Relaxed point defects in Cs2K3BaMgLi3Ni2As4S4 (P-1)

Each is one defect in a periodic cell, named by the atoms that it adds and removes. Nearby atoms may have rearranged, and its site needn't be the most stable one. Unless it was free, the lattice is the bulk crystal's, which may come from another functional.

One S vacancy (As16Ba4Cs8K12Li12Mg4Ni8S15), relaxed in r2SCAN:
79
Lattice="5.8466 -6.1847 -0.0004 5.8994 6.1835 0.0013 -0.0995 -0.0102 27.7756" pbc="T T T"
K 7.316 -4.64 0.639
K 7.341 1.542 0.639
As 4.381 -3.443 2.095
As 4.408 0.347 2.108
As 10.269 0.349 2.099
As 4.405 2.738 2.099
K 1.457 -1.549 2.232
K 7.327 -1.547 2.237
Ni 5.833 -4.643 3.512
Ni 2.944 1.541 3.515
Ni 5.866 1.553 3.519
Ni 8.819 1.554 3.517
K 4.391 -1.56 4.74
K 4.423 4.634 4.728
As 7.311 -3.448 4.903
As 1.462 0.342 4.905
As 7.343 0.355 4.909
As 7.345 2.75 4.918
Cs 4.392 1.522 7.065
Cs 10.261 1.528 7.109
Ba 7.334 -1.554 7.8
Ba 1.478 -1.487 7.822
S 4.404 -1.584 8.937
S 4.419 4.569 9.03
S 7.275 -4.625 9.117
S 7.296 1.54 9.155
Li 5.777 0.029 10.44
Li 8.87 0.122 10.439
Li 2.941 2.965 10.436
Li 5.82 -6.089 10.518
Li 2.926 0.084 10.499
Mg 5.83 3.018 10.497
Li 8.844 3.023 10.485
Mg 5.928 -3.016 10.603
S 7.33 4.617 11.499
S 4.393 -4.596 11.734
S 4.394 1.556 11.748
Cs 4.276 -1.525 13.9
Cs 10.236 -1.518 13.877
Cs 1.454 1.458 13.941
Cs 7.346 1.574 13.93
S 7.265 -1.573 16.016
S 7.286 4.61 16.053
S 4.333 -4.628 16.298
S 4.366 1.559 16.291
Li 2.867 -3.005 17.282
Mg 5.845 -3.029 17.296
Li 8.743 -3 17.261
Li 2.864 -0.098 17.26
Li 5.85 -0.053 17.269
Li 8.733 -0.105 17.251
Mg 5.864 3.151 17.316
Li 5.871 6.132 17.29
S 4.363 -1.577 18.649
S 4.377 4.605 18.657
S 7.199 -4.579 18.801
S 7.224 1.603 18.811
Ba 4.277 1.492 19.951
Ba 10.153 1.496 19.95
Cs 1.382 -1.525 20.713
Cs 7.255 -1.528 20.715
As 4.295 -2.755 22.849
As 4.297 -0.358 22.857
As 10.172 -0.358 22.857
As 4.322 3.429 22.851
K 7.213 -4.636 23.035
K 7.239 1.548 23.032
Ni 2.818 -1.56 24.246
Ni 5.774 -1.559 24.244
Ni 8.692 -1.559 24.246
Ni 5.801 4.625 24.246
K 4.307 1.538 25.54
K 10.18 1.537 25.542
As 7.231 -2.747 25.665
As 1.361 -0.36 25.658
As 7.234 -0.36 25.655
As 7.256 3.435 25.666
K 4.295 -1.553 27.136
K 10.167 -1.556 27.137
